Relaxed structures from a DFT study of Rh(CH3C(O)CC(CH3)O)(acac)2 adsorbed on Al/Rh-terminated RhAl(110)

They can include metastable forms and reference structures, such as a clean host or a free molecule. Learned potentials proposed many of the starting structures, and made any amorphous part.

A slab (Al56C15H20O6Rh57), relaxed in rev-vdW-DF2 with the first 56 atoms held:
154
Lattice="14.6469 0 0 -4.8823 12.0831 0 0 0 25" pbc="T T F"
Al 3.662 0 6
Al 10.985 0 6
Rh 1.221 0.863 6
Rh 8.544 0.863 6
Al 6.103 1.726 6
Al 13.426 1.726 6
Rh 3.662 2.589 6
Rh 10.985 2.589 6
Al 1.221 3.452 6
Al 8.544 3.452 6
Rh -1.221 4.315 6
Rh 6.103 4.315 6
Al 3.662 5.178 6
Al 10.985 5.178 6
Rh 1.221 6.042 6
Rh 8.544 6.042 6
Al -1.221 6.905 6
Al 6.103 6.905 6
Rh 3.662 7.768 6
Rh 10.985 7.768 6
Al 1.221 8.631 6
Al 8.544 8.631 6
Rh -1.221 9.494 6
Rh 6.103 9.494 6
Al -3.662 10.357 6
Al 3.662 10.357 6
Rh 1.221 11.22 6
Rh 8.544 11.22 6
Al 0 0 8.114
Al 7.323 0 8.114
Rh 4.882 0.863 8.114
Rh 12.206 0.863 8.114
Al 2.441 1.726 8.114
Al 9.765 1.726 8.114
Rh 0 2.589 8.114
Rh 7.323 2.589 8.114
Al 4.882 3.452 8.114
Al 12.206 3.452 8.114
Rh 2.441 4.315 8.114
Rh 9.765 4.315 8.114
Al 0 5.178 8.114
Al 7.323 5.178 8.114
Rh -2.441 6.042 8.114
Rh 4.882 6.042 8.114
Al 2.441 6.905 8.114
Al 9.765 6.905 8.114
Rh 0 7.768 8.114
Rh 7.323 7.768 8.114
Al -2.441 8.631 8.114
Al 4.882 8.631 8.114
Rh 2.441 9.494 8.114
Rh 9.765 9.494 8.114
Al 0 10.357 8.114
Al 7.323 10.357 8.114
Rh -2.441 11.22 8.114
Rh 4.882 11.22 8.114
Al 10.985 0.004 10.226
Rh 1.251 0.828 10.197
Rh 8.536 0.868 10.175
Al 6.106 1.731 10.231
Al 13.422 1.735 10.218
Rh 3.668 2.588 10.168
Rh 10.982 2.588 10.171
Al 8.537 3.445 10.228
Al 1.212 3.458 10.228
Rh -1.23 4.337 10.181
Rh 6.105 4.312 10.177
Al 3.655 5.178 10.222
Al 10.976 5.178 10.238
Rh 1.216 6.029 10.191
Rh 8.553 6.042 10.197
Al -1.212 6.91 10.237
Al 6.101 6.907 10.238
Rh 3.671 7.773 10.197
Rh 10.994 7.762 10.214
Al 1.227 8.626 10.213
Al 8.545 8.62 10.226
Rh -1.262 9.527 10.232
Rh 6.099 9.487 10.209
Al 3.668 10.358 10.229
Rh 1.22 11.227 10.167
Rh 8.547 11.213 10.158
Al 3.665 0.005 10.261
Al -3.652 10.351 10.283
Rh 4.91 0.886 12.244
Rh 12.198 0.88 12.231
Rh 0.004 2.579 12.208
Rh 7.317 2.581 12.25
Rh 2.437 4.315 12.23
Rh 9.752 4.271 12.218
Rh 4.869 6.014 12.216
Rh 7.351 7.731 12.218
Rh 0.017 7.791 12.196
Rh 2.444 9.504 12.222
Rh 9.7 9.524 12.244
Rh 4.881 11.236 12.219
Al 14.594 0.015 12.314
Al 2.452 1.773 12.341
Rh -2.42 6.028 12.293
Al 0.037 10.367 12.306
Al 7.335 0.002 12.417
Al 9.76 1.714 12.418
Al 12.222 3.448 12.376
Al 4.881 3.457 12.421
Al 7.323 5.154 12.38
Al 2.432 6.897 12.373
Al 7.307 10.398 12.382
Rh -2.416 11.253 12.449
Al 9.793 6.872 12.534
Al -0.007 5.15 12.643
Al -2.462 8.571 12.562
Al 4.855 8.641 12.58
O 5.371 8.555 14.327
C 12.214 6.017 14.402
O 10.006 6.891 14.425
O -0.163 5.338 14.51
O -2.705 9.074 14.452
C -2.035 10.291 14.486
H -0.115 9.284 14.744
C -2.702 11.547 14.693
H 0.521 1.768 14.818
Rh 9.931 8.962 14.832
H 2.864 0.281 14.943
C -1.225 5.74 15.116
C 11.047 6.335 15.083
H -0.088 11.037 15.136
O 7.954 8.753 15.21
C -0.695 10.119 15.174
C -4.031 11.761 15.192
O 9.718 10.861 15.319
H 3.025 9.191 15.353
H 3.229 7.452 15.586
C 5.054 8.562 15.578
C 0.484 1.053 15.668
C 3.598 8.437 15.92
H 14.113 1.053 16.074
H -0.899 9.87 16.233
H 1.201 1.412 16.423
C 7.418 8.817 16.369
C 10.692 6.046 16.518
H 9.606 5.883 16.572
C -0.989 5.99 16.586
C 6.022 8.691 16.572
H 0.088 6.134 16.738
H 11.202 5.158 16.906
H -1.535 6.865 16.958
H 3.41 8.55 16.995
H -1.296 5.116 17.183
H 10.935 6.896 17.178
H 8.739 10.048 17.514
H 9.131 8.321 17.565
H 5.673 8.717 17.603
C 8.299 9.041 17.573
H 7.744 8.944 18.513

A slab (Al56C15H20O6Rh57), relaxed in rev-vdW-DF2 with the first 56 atoms held:
154
Lattice="14.6469 0 0 -4.8823 12.0831 0 0 0 25" pbc="T T F"
Al 3.662 0 6
Al 10.985 0 6
Rh 1.221 0.863 6
Rh 8.544 0.863 6
Al 6.103 1.726 6
Al 13.426 1.726 6
Rh 3.662 2.589 6
Rh 10.985 2.589 6
Al 1.221 3.452 6
Al 8.544 3.452 6
Rh -1.221 4.315 6
Rh 6.103 4.315 6
Al 3.662 5.178 6
Al 10.985 5.178 6
Rh 1.221 6.042 6
Rh 8.544 6.042 6
Al -1.221 6.905 6
Al 6.103 6.905 6
Rh 3.662 7.768 6
Rh 10.985 7.768 6
Al 1.221 8.631 6
Al 8.544 8.631 6
Rh -1.221 9.494 6
Rh 6.103 9.494 6
Al -3.662 10.357 6
Al 3.662 10.357 6
Rh 1.221 11.22 6
Rh 8.544 11.22 6
Al 0 0 8.114
Al 7.323 0 8.114
Rh 4.882 0.863 8.114
Rh 12.206 0.863 8.114
Al 2.441 1.726 8.114
Al 9.765 1.726 8.114
Rh 0 2.589 8.114
Rh 7.323 2.589 8.114
Al 4.882 3.452 8.114
Al 12.206 3.452 8.114
Rh 2.441 4.315 8.114
Rh 9.765 4.315 8.114
Al 0 5.178 8.114
Al 7.323 5.178 8.114
Rh -2.441 6.042 8.114
Rh 4.882 6.042 8.114
Al 2.441 6.905 8.114
Al 9.765 6.905 8.114
Rh 0 7.768 8.114
Rh 7.323 7.768 8.114
Al -2.441 8.631 8.114
Al 4.882 8.631 8.114
Rh 2.441 9.494 8.114
Rh 9.765 9.494 8.114
Al 0 10.357 8.114
Al 7.323 10.357 8.114
Rh -2.441 11.22 8.114
Rh 4.882 11.22 8.114
Rh 1.23 0.869 10.223
Rh 8.544 0.862 10.178
Al 6.105 1.727 10.228
Rh 3.648 2.603 10.187
Rh 10.998 2.557 10.198
Al 1.22 3.445 10.248
Al 8.538 3.448 10.234
Rh -1.219 4.309 10.169
Rh 6.104 4.309 10.175
Al 3.671 5.195 10.236
Al 10.974 5.18 10.227
Rh 1.24 6.024 10.173
Rh 8.538 6.039 10.177
Al -1.222 6.912 10.222
Al 6.103 6.906 10.226
Rh 3.654 7.765 10.195
Rh 11 7.768 10.201
Al 1.229 8.629 10.221
Al 8.546 8.619 10.221
Rh -1.238 9.511 10.197
Rh 6.1 9.495 10.17
Al -3.653 10.359 10.247
Al 3.659 10.355 10.228
Rh 1.224 11.22 10.169
Rh 8.533 11.248 10.202
Al 3.661 0.006 10.256
Al 10.981 0 10.262
Al 13.424 1.717 10.265
Rh 4.916 0.879 12.228
Rh -0.037 2.63 12.241
Rh 7.318 2.592 12.249
Rh 9.748 4.305 12.233
Rh 4.916 6.049 12.215
Rh 12.213 6.012 12.22
Rh 0.017 7.772 12.183
Rh 7.316 7.762 12.239
Rh 2.449 9.495 12.231
Rh 9.745 9.471 12.206
Rh 4.858 11.21 12.241
Al 12.167 3.474 12.327
Rh 2.458 4.352 12.3
Al 0.022 5.207 12.341
Al 7.303 10.319 12.31
Rh -2.423 11.201 12.287
Rh 12.185 0.854 12.4
Al 9.723 1.728 12.393
Al 4.896 3.46 12.389
Al 7.323 5.171 12.433
Al 9.742 6.882 12.39
Al 4.875 8.628 12.402
Al 0.033 10.355 12.356
Al -4.865 12.08 12.364
Al 2.44 12.08 12.429
Al 2.501 1.789 12.513
Al 2.427 6.915 12.645
Al -2.464 8.615 12.617
O 2.278 1.999 14.401
C 2.503 4.34 14.414
O -2.439 8.226 14.437
O 2.603 6.704 14.504
Rh 0.867 0.485 14.685
C 12.28 0.624 14.797
O -2.662 10.993 14.783
H 11.206 0.659 14.991
C 12.964 1.863 15.016
O -0.406 2.005 14.994
H 4.36 0.62 15.063
C 2.289 3.145 15.095
C 2.671 5.571 15.117
H -0.473 6.539 15.104
C 7.999 11.444 15.136
H 11.146 3.043 15.208
H 12.668 3.994 15.184
O 9.25 11.195 15.158
C -1.51 8.377 15.33
H 7.503 9.355 15.288
H 6.078 10.451 15.287
C -1.563 10.884 15.446
C 12.199 3.057 15.521
C 7.116 10.328 15.624
C -1.009 9.615 15.733
C 4.045 0.017 15.937
C -0.962 7.11 15.915
H -1.796 6.492 16.285
H -0.142 9.602 16.392
H 3.383 0.645 16.547
H 0.052 11.83 16.518
C 2.015 2.949 16.562
H 12.236 3.037 16.625
C 3.003 5.738 16.581
H 1.528 1.976 16.714
H 3.496 6.71 16.705
H -0.242 7.293 16.723
H 7.134 10.339 16.728
H 1.355 3.725 16.966
H 3.655 4.945 16.963
H 2.95 2.955 17.145
H 2.085 5.748 17.191

A slab (Al56C15H20O6Rh57), relaxed in rev-vdW-DF2 with the first 56 atoms held:
154
Lattice="14.6469 0 0 -4.8823 12.0831 0 0 0 25" pbc="T T F"
Al 3.662 0 6
Al 10.985 0 6
Rh 1.221 0.863 6
Rh 8.544 0.863 6
Al 6.103 1.726 6
Al 13.426 1.726 6
Rh 3.662 2.589 6
Rh 10.985 2.589 6
Al 1.221 3.452 6
Al 8.544 3.452 6
Rh -1.221 4.315 6
Rh 6.103 4.315 6
Al 3.662 5.178 6
Al 10.985 5.178 6
Rh 1.221 6.042 6
Rh 8.544 6.042 6
Al -1.221 6.905 6
Al 6.103 6.905 6
Rh 3.662 7.768 6
Rh 10.985 7.768 6
Al 1.221 8.631 6
Al 8.544 8.631 6
Rh -1.221 9.494 6
Rh 6.103 9.494 6
Al -3.662 10.357 6
Al 3.662 10.357 6
Rh 1.221 11.22 6
Rh 8.544 11.22 6
Al 0 0 8.114
Al 7.323 0 8.114
Rh 4.882 0.863 8.114
Rh 12.206 0.863 8.114
Al 2.441 1.726 8.114
Al 9.765 1.726 8.114
Rh 0 2.589 8.114
Rh 7.323 2.589 8.114
Al 4.882 3.452 8.114
Al 12.206 3.452 8.114
Rh 2.441 4.315 8.114
Rh 9.765 4.315 8.114
Al 0 5.178 8.114
Al 7.323 5.178 8.114
Rh -2.441 6.042 8.114
Rh 4.882 6.042 8.114
Al 2.441 6.905 8.114
Al 9.765 6.905 8.114
Rh 0 7.768 8.114
Rh 7.323 7.768 8.114
Al -2.441 8.631 8.114
Al 4.882 8.631 8.114
Rh 2.441 9.494 8.114
Rh 9.765 9.494 8.114
Al 0 10.357 8.114
Al 7.323 10.357 8.114
Rh -2.441 11.22 8.114
Rh 4.882 11.22 8.114
Al 10.985 -0.001 10.24
Rh 1.209 0.874 10.2
Rh 8.536 0.877 10.173
Al 6.103 1.734 10.226
Rh 3.653 2.596 10.175
Rh 10.997 2.576 10.166
Al 8.54 3.467 10.227
Rh -1.202 4.298 10.181
Rh 6.096 4.316 10.175
Al 3.651 5.172 10.232
Al 10.979 5.182 10.225
Rh 1.227 6.026 10.177
Rh 8.519 6.068 10.175
Al -1.223 6.893 10.221
Rh 3.678 7.768 10.207
Rh 10.979 7.77 10.163
Al 1.219 8.624 10.223
Rh -1.196 9.478 10.188
Rh 6.121 9.482 10.241
Al -3.645 10.346 10.212
Al 3.67 10.356 10.221
Rh 1.219 11.223 10.186
Al -1.2 12.078 10.212
Al 13.421 1.727 10.277
Al 1.204 3.446 10.263
Al 6.101 6.913 10.264
Al 8.544 8.637 10.259
Rh 8.523 11.236 10.258
Rh 4.891 0.881 12.218
Rh 7.309 2.61 12.245
Rh 9.742 4.337 12.225
Rh -2.437 6.043 12.232
Rh 4.865 5.995 12.227
Rh 0.003 7.725 12.218
Rh 9.858 9.439 12.24
Rh 2.422 9.503 12.196
Rh -2.358 11.192 12.168
Rh 4.859 11.245 12.203
Al 2.443 1.741 12.348
Rh 2.417 4.294 12.262
Al -4.774 12.013 12.311
Al 7.311 0.022 12.37
Rh 12.071 0.997 12.376
Al 9.699 1.788 12.372
Rh -0.11 2.566 12.389
Al 4.875 3.439 12.415
Al 12.142 3.533 12.37
Al -0.02 5.151 12.444
Al 7.327 5.169 12.404
Al 2.42 6.894 12.367
Al 9.8 6.878 12.388
Rh 7.376 7.722 12.364
Al -2.407 8.591 12.405
Al 7.353 10.309 12.53
Al 4.869 8.624 12.551
Al 0.046 10.325 12.634
O 0.359 0.223 14.109
C -0.313 1.467 14.326
O 7.671 10.89 14.292
C 12.067 0.125 14.41
C 12.874 1.303 14.448
C 7.146 8.008 14.433
O 4.836 8.545 14.362
O -0.408 10.268 14.387
Rh 9.615 10.412 14.725
H 5.158 11.498 14.742
H 12.382 2.155 14.93
C 5.956 8.303 15.046
O -3.057 10.131 15.133
C 10.774 0.11 15.194
H 8.801 5.657 15.219
C 8.323 7.741 15.226
H 10.321 1.109 15.259
H 1.401 2.37 15.297
O 9.319 8.522 15.369
C 0.327 2.229 15.474
H -0.136 3.217 15.598
H 1.882 9.754 15.603
C -0.165 10.382 15.649
H 1.647 11.506 15.658
C 8.446 6.418 15.938
C 1.269 10.55 16.059
H 6.105 11.828 16.217
H 7.467 6.078 16.303
C -2.585 10.314 16.309
H 0.194 1.658 16.415
C 5.776 8.476 16.53
C -1.196 10.376 16.587
H 5.442 9.505 16.744
H 9.177 6.479 16.755
H 4.983 7.802 16.89
H 6.696 8.289 17.098
H 1.397 10.542 17.148
H -4.148 11.409 17.279
C -3.556 10.493 17.448
H 10.388 9.646 17.468
H -0.914 10.489 17.633
H -3.051 10.577 18.418

A slab (Al56C15H20O6Rh57), relaxed in rev-vdW-DF2 with the first 56 atoms held:
154
Lattice="14.6469 0 0 -4.8823 12.0831 0 0 0 25" pbc="T T F"
Al 3.662 0 6
Al 10.985 0 6
Rh 1.221 0.863 6
Rh 8.544 0.863 6
Al 6.103 1.726 6
Al 13.426 1.726 6
Rh 3.662 2.589 6
Rh 10.985 2.589 6
Al 1.221 3.452 6
Al 8.544 3.452 6
Rh -1.221 4.315 6
Rh 6.103 4.315 6
Al 3.662 5.178 6
Al 10.985 5.178 6
Rh 1.221 6.042 6
Rh 8.544 6.042 6
Al -1.221 6.905 6
Al 6.103 6.905 6
Rh 3.662 7.768 6
Rh 10.985 7.768 6
Al 1.221 8.631 6
Al 8.544 8.631 6
Rh -1.221 9.494 6
Rh 6.103 9.494 6
Al -3.662 10.357 6
Al 3.662 10.357 6
Rh 1.221 11.22 6
Rh 8.544 11.22 6
Al 0 0 8.114
Al 7.323 0 8.114
Rh 4.882 0.863 8.114
Rh 12.206 0.863 8.114
Al 2.441 1.726 8.114
Al 9.765 1.726 8.114
Rh 0 2.589 8.114
Rh 7.323 2.589 8.114
Al 4.882 3.452 8.114
Al 12.206 3.452 8.114
Rh 2.441 4.315 8.114
Rh 9.765 4.315 8.114
Al 0 5.178 8.114
Al 7.323 5.178 8.114
Rh -2.441 6.042 8.114
Rh 4.882 6.042 8.114
Al 2.441 6.905 8.114
Al 9.765 6.905 8.114
Rh 0 7.768 8.114
Rh 7.323 7.768 8.114
Al -2.441 8.631 8.114
Al 4.882 8.631 8.114
Rh 2.441 9.494 8.114
Rh 9.765 9.494 8.114
Al 0 10.357 8.114
Al 7.323 10.357 8.114
Rh -2.441 11.22 8.114
Rh 4.882 11.22 8.114
Al 10.996 0.01 10.233
Rh 8.561 0.849 10.177
Rh 1.21 0.891 10.191
Al 6.098 1.724 10.219
Rh 3.66 2.588 10.175
Rh 10.98 2.587 10.224
Rh -1.21 4.289 10.208
Rh 6.106 4.329 10.201
Al 3.664 5.182 10.227
Al 10.981 5.178 10.242
Rh 1.223 6.038 10.175
Rh 8.545 6.022 10.195
Al -1.218 6.913 10.229
Al 6.1 6.91 10.234
Rh 3.662 7.777 10.192
Rh 10.982 7.772 10.174
Al 1.219 8.627 10.233
Al 8.539 8.628 10.222
Rh -1.215 9.491 10.18
Rh 6.08 9.509 10.18
Al 3.652 10.342 10.237
Al -3.652 10.351 10.229
Rh 1.218 11.222 10.175
Rh 8.547 11.222 10.167
Al -1.218 12.079 10.231
Al 13.431 1.734 10.263
Al 1.224 3.451 10.261
Al 8.545 3.454 10.254
Rh 4.88 0.846 12.243
Rh 12.251 0.817 12.234
Rh 7.29 2.557 12.197
Rh 2.457 4.319 12.244
Rh -2.427 6.076 12.222
Rh 4.859 6.071 12.224
Rh 0 7.77 12.248
Rh 7.319 7.768 12.206
Rh 2.416 9.492 12.229
Rh 9.767 9.496 12.237
Rh -2.432 11.219 12.233
Rh 9.758 4.355 12.271
Al 0.008 5.208 12.334
Al 7.331 10.321 12.344
Rh 4.893 11.224 12.277
Al -4.841 12.041 12.317
Al 2.478 1.713 12.383
Rh 0.024 2.578 12.396
Al 4.87 3.446 12.38
Al 12.201 3.466 12.381
Al 2.439 6.911 12.401
Al 9.75 6.943 12.36
Al -2.439 8.645 12.433
Al -0.008 10.352 12.434
Al 2.432 12.069 12.365
Al 9.725 1.698 12.46
Al 7.301 5.162 12.611
Al 4.877 8.656 12.674
O 9.797 1.609 14.333
O 7.066 4.952 14.428
C 4.97 11.323 14.384
O 4.979 8.947 14.53
Rh 11.383 2.993 14.695
C -0.039 2.508 14.774
O 9.885 4.418 14.843
C 9.735 0.459 15.032
O 12.504 1.356 14.992
C 13.785 1.357 15.021
H 1.023 2.348 14.972
C -0.499 3.82 15.128
C 5.193 10.105 15.074
H -4.081 12.047 15.144
O 12.924 4.179 15.203
H 1.508 4.631 15.236
H 11.686 6.4 15.186
H 0.195 5.852 15.328
H 8.94 11.296 15.257
C 14.424 0.093 15.525
C 7.283 5.676 15.482
H 5.495 6.837 15.532
C 0.498 4.836 15.619
C 9.802 5.485 15.559
C 8.551 6.034 15.933
C 11.041 6.168 16.053
C 6.052 6.151 16.193
H 6.777 9.352 16.26
H 5.399 5.286 16.384
C 5.899 10.003 16.404
C 9.376 0.707 16.469
H 8.534 1.416 16.494
H 14.477 0.158 16.627
H 10.798 7.096 16.584
H 0.518 4.79 16.722
H 11.629 5.505 16.703
H 8.588 6.796 16.713
H 6.235 10.966 16.796
H 10.217 1.19 16.996
H 4.205 11.88 17.003
H 6.28 6.659 17.139
H 5.25 9.502 17.14

A slab (Al56C15H20O6Rh57), relaxed in rev-vdW-DF2 with the first 56 atoms held:
154
Lattice="14.6469 0 0 -4.8823 12.0831 0 0 0 25" pbc="T T F"
Al 3.662 0 6
Al 10.985 0 6
Rh 1.221 0.863 6
Rh 8.544 0.863 6
Al 6.103 1.726 6
Al 13.426 1.726 6
Rh 3.662 2.589 6
Rh 10.985 2.589 6
Al 1.221 3.452 6
Al 8.544 3.452 6
Rh -1.221 4.315 6
Rh 6.103 4.315 6
Al 3.662 5.178 6
Al 10.985 5.178 6
Rh 1.221 6.042 6
Rh 8.544 6.042 6
Al -1.221 6.905 6
Al 6.103 6.905 6
Rh 3.662 7.768 6
Rh 10.985 7.768 6
Al 1.221 8.631 6
Al 8.544 8.631 6
Rh -1.221 9.494 6
Rh 6.103 9.494 6
Al -3.662 10.357 6
Al 3.662 10.357 6
Rh 1.221 11.22 6
Rh 8.544 11.22 6
Al 0 0 8.114
Al 7.323 0 8.114
Rh 4.882 0.863 8.114
Rh 12.206 0.863 8.114
Al 2.441 1.726 8.114
Al 9.765 1.726 8.114
Rh 0 2.589 8.114
Rh 7.323 2.589 8.114
Al 4.882 3.452 8.114
Al 12.206 3.452 8.114
Rh 2.441 4.315 8.114
Rh 9.765 4.315 8.114
Al 0 5.178 8.114
Al 7.323 5.178 8.114
Rh -2.441 6.042 8.114
Rh 4.882 6.042 8.114
Al 2.441 6.905 8.114
Al 9.765 6.905 8.114
Rh 0 7.768 8.114
Rh 7.323 7.768 8.114
Al -2.441 8.631 8.114
Al 4.882 8.631 8.114
Rh 2.441 9.494 8.114
Rh 9.765 9.494 8.114
Al 0 10.357 8.114
Al 7.323 10.357 8.114
Rh -2.441 11.22 8.114
Rh 4.882 11.22 8.114
Al 10.994 0.009 10.227
Rh 1.23 0.845 10.202
Rh 8.543 0.852 10.204
Al 6.125 1.745 10.217
Al 13.417 1.729 10.226
Rh 3.673 2.572 10.22
Rh 10.982 2.595 10.181
Al 1.221 3.454 10.225
Al 8.544 3.456 10.223
Rh -1.232 4.324 10.174
Rh 6.097 4.32 10.181
Al 3.673 5.157 10.244
Al 10.981 5.181 10.232
Rh 1.218 6.06 10.174
Rh 8.548 6.055 10.175
Al -1.233 6.903 10.214
Al 6.088 6.895 10.25
Rh 3.65 7.768 10.187
Rh 10.976 7.773 10.173
Al 1.204 8.63 10.237
Al 8.54 8.633 10.234
Rh -1.245 9.54 10.22
Rh 6.111 9.488 10.175
Al 3.67 10.367 10.227
Rh 1.234 11.194 10.171
Rh 8.544 11.219 10.181
Al -1.225 12.08 10.246
Al -3.668 10.367 10.256
Rh 4.996 0.798 12.172
Rh 12.205 0.875 12.246
Rh -0.038 2.584 12.215
Rh 7.326 2.617 12.221
Rh 9.769 4.324 12.241
Rh 2.347 4.43 12.189
Rh 12.182 6.043 12.239
Rh 4.805 6.074 12.248
Rh -0.064 7.769 12.194
Rh 9.75 9.489 12.244
Rh 4.934 11.217 12.21
Al 7.328 5.169 12.314
Rh 7.332 7.769 12.25
Al -2.463 8.627 12.328
Al 4.875 8.613 12.341
Rh 2.441 9.504 12.273
Al 14.618 0.01 12.377
Al 9.77 1.745 12.399
Al 2.416 1.81 12.377
Al 12.191 3.46 12.436
Al -0.043 5.183 12.381
Al 9.759 6.902 12.42
Al 7.331 10.363 12.428
Rh -2.435 11.28 12.4
Al 2.399 6.961 12.621
Al 0.056 10.323 12.648
Al 2.5 12.057 12.599
Al 5.052 3.12 13.367
O 3.383 2.299 13.925
O 4.939 4.797 14.259
C 2.443 9.49 14.381
C 2.537 0.011 14.461
O 2.169 7.136 14.473
O -0.389 10.67 14.495
C -1.809 10.772 14.472
O 2.69 11.858 14.498
Rh 5.358 0.42 14.75
C 3.496 1.13 14.849
H 1.526 0.115 14.882
H 6.127 7.245 14.912
O 5.903 2.412 14.984
H -2.082 8.669 14.96
C 2.132 8.292 15.064
C 2.729 10.662 15.082
H -3.533 9.688 15.207
C 5.585 5.236 15.311
C -2.437 9.664 15.278
H 4.441 7.028 15.412
C 5.466 6.688 15.61
C 6.567 3.043 15.915
H 8.192 1.705 16.135
C 6.417 4.42 16.085
C 3.169 1.639 16.248
H 2.131 2.019 16.271
H -2.136 9.791 16.335
H 0.669 7.581 16.41
H 4.203 11.34 16.443
H 3.835 2.462 16.545
C 1.574 8.204 16.462
C 3.282 10.736 16.482
H 5.768 6.92 16.64
C 7.467 2.23 16.776
H 6.972 4.891 16.894
H 1.31 9.175 16.89
H 3.527 9.756 16.9
H 3.255 0.827 16.987
H 2.28 7.681 17.129
H 2.583 11.255 17.158
H 6.882 1.454 17.297
H 7.993 2.849 17.512
